Relaxed structures: Fm-3m NbN(100) on Pnma NdScO3(100)

9 cells of NbN(100) on 2 of NdScO3(100), with [02-1] along [01-1]; the film is strained by +4.5% and −2.2% in the plane and −0.1% along its normal. The learned potential PET-MAD placed the film on the substrate, for up to three pairs of terminations. DFT then relaxed up to 6 Å on each side of the interface, with the rest of the substrate held and the rest of the film rigid, and the same atoms of each slab alone.

The interface (54 N, 54 Nb, 28 Nd, 84 O and 28 Sc atoms), relaxed in r2SCAN+rVV10:
248
Lattice="5.5714 8.0038 0 -5.5714 8.0038 0 0 0 46.08" pbc="T T F"
O -1.946 3.89 6.974
O -1.946 8.119 6.974
O 3.626 8.119 6.974
O -1.946 11.894 6.974
O 0.483 2.003 7.582
O 0.483 10.007 7.582
Nd -2.711 6.007 7.656
Nd 2.86 6.007 7.656
Sc -0.167 3.91 7.919
O -0.361 6.005 7.934
Sc -0.167 8.1 7.92
Sc 5.404 8.1 7.92
Sc -0.167 11.914 7.919
O -0.361 14.009 7.934
Nd -2.82 10.01 8.048
Nd 2.752 10.01 8.048
O 1.609 4.393 9.045
O -3.963 7.613 9.046
O 1.608 7.613 9.046
O 1.609 12.397 9.045
O -1.1 3.614 9.653
O -1.097 8.389 9.655
O 4.474 8.389 9.655
O -1.1 11.617 9.653
Nd 0.096 6.004 10.442
Nd 0.096 14.008 10.442
O -3.348 10.006 10.557
O 2.223 10.006 10.557
Sc 2.747 3.989 10.768
Sc -2.824 8.019 10.768
Sc 2.748 8.019 10.768
Sc 2.747 11.993 10.768
O -2.254 6.004 10.9
O 3.317 6.004 10.9
Nd -0.079 2.002 11.107
Nd -0.079 10.006 11.107
O 1.101 4.459 11.96
O -4.471 7.546 11.96
O 1.1 7.546 11.96
O 1.1 12.463 11.96
O -1.685 3.544 12.55
O -1.685 8.461 12.55
O 3.886 8.461 12.55
O -1.685 11.548 12.55
Nd -2.87 6.003 13.376
Nd 2.701 6.003 13.376
O 0.606 2.001 13.472
O 0.606 10.005 13.472
Sc 0 0 13.704
Sc 0 4.002 13.704
Sc 0 8.004 13.704
Sc 0 12.006 13.704
O -0.606 6.003 13.936
O -0.606 14.007 13.936
Nd -2.701 10.005 14.032
Nd 2.87 10.005 14.032
O 1.685 4.459 14.858
O -3.886 7.546 14.858
O 1.685 7.546 14.858
O 1.685 12.463 14.858
O -1.101 3.544 15.448
O -1.101 8.461 15.448
O 4.471 8.461 15.448
O -1.101 11.548 15.448
Nd 0.084 6.003 16.274
Nd 0.084 14.007 16.274
O -3.392 10.005 16.37
O 2.179 10.005 16.37
Sc -2.786 4.002 16.602
Sc 2.786 4.002 16.602
Sc -2.786 8.004 16.602
Sc 2.786 8.004 16.602
O -2.179 6.003 16.834
O 3.392 6.003 16.834
Nd -0.084 2.001 16.93
Nd -0.084 10.005 16.93
O 1.101 4.459 17.756
O -4.471 7.546 17.756
O 1.1 7.546 17.756
O 1.1 12.463 17.756
O -1.685 3.544 18.346
O -1.685 8.461 18.346
O 3.886 8.461 18.346
O -1.685 11.548 18.346
Nd -2.87 6.003 19.172
Nd 2.701 6.003 19.172
O 0.606 2.001 19.267
O 0.606 10.005 19.267
Sc 0 0 19.5
Sc 0 4.002 19.5
Sc 0 8.004 19.5
Sc 0 12.006 19.5
O -0.606 6.003 19.732
O -0.606 14.007 19.732
Nd -2.701 10.005 19.827
Nd 2.87 10.005 19.827
O 1.685 4.459 20.654
O -3.886 7.546 20.654
O 1.685 7.546 20.654
O 1.685 12.463 20.654
O -1.143 3.514 21.187
O -1.123 8.483 21.21
O 4.438 8.474 21.181
O -1.112 11.514 21.217
Nd 0.125 5.989 22.064
Nd 0.075 14.066 22.062
O -3.362 9.989 22.217
O 2.203 10.03 22.31
Sc -2.78 4.045 22.375
Sc -2.785 7.993 22.369
Sc 2.77 7.988 22.409
Sc -2.741 11.968 22.425
O -2.169 6.024 22.62
Nd -0.112 1.981 22.688
O 3.379 5.977 22.685
Nd -0.129 9.973 22.766
O 1.086 4.364 23.541
O 1.068 7.604 23.532
O -4.518 7.727 23.534
O 1.037 12.452 23.48
O 4.026 8.487 23.931
O -1.483 3.662 24.012
O -1.534 8.378 24.106
O -1.569 11.438 24.106
Nd 2.485 5.833 24.981
Nd -2.453 6.16 25.022
Sc 0.122 12.138 25.229
Nd 2.86 10.12 25.303
Sc 0.017 3.947 25.428
Sc 5.285 7.769 25.378
Nd -3.006 9.68 25.398
Sc 0.177 8.125 25.503
O 0.501 10.147 25.462
O -0.13 1.854 25.73
O -0.079 6.029 25.721
O -0.894 13.81 25.754
O 2.249 7.933 25.929
O 1.934 3.793 26.001
O -4.025 7.447 26.049
O 2.206 12.328 25.963
N -0.407 3.995 27.652
N 2.296 5.812 27.829
N -2.12 6.514 27.848
N 4.694 7.772 27.754
N 0.279 8.218 27.786
N 2.846 10.214 27.769
Nb -0.419 1.906 27.975
Nb 1.842 3.619 28.044
Nb -2.71 4.491 27.981
Nb 0.149 5.998 27.991
Nb 2.409 8.043 27.972
N -3.879 9.395 28.009
Nb -4.298 7.115 28.066
Nb -1.783 8.61 28.127
Nb 0.602 10.408 28.08
N -1.512 11.108 28.057
N 0.842 12.885 28.071
Nb -1.108 13.612 28.053
Nb -0.269 4.034 29.888
Nb 4.628 7.551 29.987
Nb 0.281 8.496 30.009
Nb 2.798 10.138 29.97
N -0.556 1.805 30.125
Nb 2.273 5.982 30.061
N 0.02 6.234 30.145
Nb -2.24 6.538 30.128
N 1.898 3.769 30.19
N -2.386 4.305 30.176
N -4.338 7.273 30.202
N 2.454 8.091 30.211
Nb -3.876 9.537 30.223
N 0.637 10.71 30.209
Nb -1.609 11.031 30.155
Nb 1.068 12.998 30.249
N -1.163 13.3 30.209
N -1.848 8.812 30.261
N -0.253 3.999 32.18
N 4.726 7.712 32.248
Nb 1.852 3.514 32.319
N 2.271 5.745 32.302
N -2.111 6.653 32.347
Nb -4.366 6.989 32.335
N 0.437 8.273 32.251
N 2.83 10.171 32.286
Nb -0.483 1.881 32.399
Nb -2.35 4.319 32.445
Nb 0.077 6.092 32.408
Nb 2.589 7.942 32.424
Nb -1.632 8.936 32.423
N -3.895 9.263 32.397
Nb 0.57 10.473 32.39
N -1.532 11.241 32.374
N 1.03 12.735 32.396
Nb -1.067 13.504 32.384
N -0.63 1.878 34.527
N 1.847 3.657 34.527
Nb -0.32 4.102 34.527
N -2.487 4.546 34.527
Nb 2.156 5.88 34.527
N -0.011 6.325 34.527
Nb -2.177 6.77 34.527
N -4.344 7.214 34.527
Nb 4.632 7.659 34.527
N 2.466 8.104 34.527
Nb 0.299 8.548 34.527
N -1.868 8.993 34.527
Nb -4.035 9.438 34.527
Nb 2.775 10.327 34.527
N 0.608 10.772 34.527
Nb -1.558 11.216 34.527
Nb 0.918 12.995 34.527
N -1.249 13.439 34.527
N -0.32 4.109 36.684
N 2.156 5.888 36.684
N -2.177 6.777 36.684
N 4.632 7.666 36.684
N 0.299 8.556 36.684
N -4.034 9.445 36.684
N 2.775 10.334 36.684
N -1.558 11.224 36.684
N 0.918 13.002 36.684
Nb -0.629 1.885 36.854
Nb 1.848 3.664 36.854
Nb -2.486 4.553 36.854
Nb -0.01 6.332 36.854
Nb -4.343 7.221 36.854
Nb 2.467 8.11 36.854
Nb -1.867 9 36.854
Nb 0.609 10.778 36.854
Nb -1.248 13.446 36.854
Nb -0.312 4.108 38.778
Nb 2.164 5.886 38.778
Nb -2.169 6.776 38.778
Nb 4.64 7.665 38.778
Nb 0.307 8.554 38.778
Nb -4.026 9.444 38.778
Nb 2.783 10.333 38.778
Nb -1.55 11.222 38.778
Nb 0.926 13.001 38.778
N -0.62 1.885 39.042
N 1.856 3.663 39.042
N -2.477 4.553 39.042
N -0.001 6.331 39.042
N -4.335 7.221 39.042
N 2.475 8.11 39.042
N -1.858 8.999 39.042
N 0.618 10.778 39.042
N -1.239 13.446 39.042

The strained slab of Fm-3m NbN(100) alone (54 N and 54 Nb atoms), relaxed in r2SCAN+rVV10:
108
Lattice="5.5714 8.0038 0 -5.5714 8.0038 0 0 0 25.6" pbc="T T F"
N -0.637 4.68 7.089
N 1.888 6.426 7.156
N 4.303 8.285 7.191
N -0.014 9.019 7.174
N 2.464 10.855 7.203
N 1.225 1.958 7.288
N -2.496 7.292 7.288
N -1.875 11.76 7.308
N 0.635 13.43 7.282
Nb -0.928 2.516 7.502
Nb 1.464 4.292 7.505
Nb -2.746 5.088 7.511
Nb 4.063 6.07 7.525
Nb -0.29 6.838 7.496
Nb -4.753 7.7 7.523
Nb 2.168 8.628 7.499
Nb -2.177 9.552 7.545
Nb 0.299 11.179 7.522
Nb -0.581 4.526 9.422
Nb 1.873 6.303 9.449
Nb -2.565 7.089 9.514
Nb 4.35 8.044 9.454
Nb 0.106 9.048 9.479
Nb -4.191 9.95 9.507
Nb 2.443 10.675 9.472
Nb -1.887 11.544 9.516
Nb 0.737 13.56 9.526
N -0.886 2.3 9.567
N 1.568 4.132 9.62
N -2.742 4.862 9.585
N -0.326 6.808 9.56
N -4.637 7.794 9.629
N 2.22 8.468 9.604
N -2.079 9.3 9.609
N 0.309 11.328 9.595
N -1.51 13.822 9.6
N -0.633 4.651 11.647
N 1.213 2.015 11.707
N 1.818 6.467 11.674
N -2.521 7.333 11.702
N 4.306 8.219 11.674
N -0.007 9.093 11.686
N 2.435 10.898 11.677
N -1.904 11.781 11.707
N 0.597 13.547 11.716
Nb -0.98 2.468 11.845
Nb -2.788 5.113 11.806
Nb 3.965 6.02 11.841
Nb -0.362 6.904 11.843
Nb 2.155 8.706 11.842
Nb -2.19 9.556 11.807
Nb 0.242 11.361 11.849
Nb 1.499 4.292 11.867
Nb -4.705 7.84 11.866
N -0.806 2.067 13.91
N 1.671 3.846 13.91
Nb -0.496 4.29 13.91
N -2.663 4.735 13.91
Nb 1.98 6.069 13.91
N -0.187 6.514 13.91
Nb -2.353 6.958 13.91
N -4.52 7.403 13.91
Nb 4.456 7.848 13.91
N 2.29 8.292 13.91
Nb 0.123 8.737 13.91
N -2.044 9.182 13.91
Nb -4.21 9.626 13.91
Nb 2.599 10.515 13.91
N 0.433 10.96 13.91
Nb -1.734 11.405 13.91
Nb 0.742 13.183 13.91
N -1.425 13.628 13.91
N -0.496 4.298 16.067
N 1.98 6.076 16.067
N -2.353 6.966 16.067
N 4.457 7.855 16.067
N 0.123 8.744 16.067
N -4.21 9.634 16.067
N 2.599 10.523 16.067
N -1.734 11.412 16.067
N 0.742 13.191 16.067
Nb -0.804 2.074 16.237
Nb 1.672 3.852 16.237
Nb -2.662 4.742 16.237
Nb -0.185 6.52 16.237
Nb -4.519 7.41 16.237
Nb 2.291 8.299 16.237
Nb -2.043 9.188 16.237
Nb 0.434 10.967 16.237
Nb -1.424 13.635 16.237
Nb -0.488 4.296 18.161
Nb 1.988 6.075 18.161
Nb -2.345 6.964 18.161
Nb 4.464 7.854 18.161
Nb 0.131 8.743 18.161
Nb -4.202 9.632 18.161
Nb 2.607 10.522 18.161
Nb -1.726 11.411 18.161
Nb 0.75 13.19 18.161
N -0.796 2.073 18.425
N 1.68 3.852 18.425
N -2.653 4.741 18.425
N -0.177 6.52 18.425
N -4.51 7.409 18.425
N 2.299 8.299 18.425
N -2.034 9.188 18.425
N 0.442 10.966 18.425
N -1.415 13.634 18.425
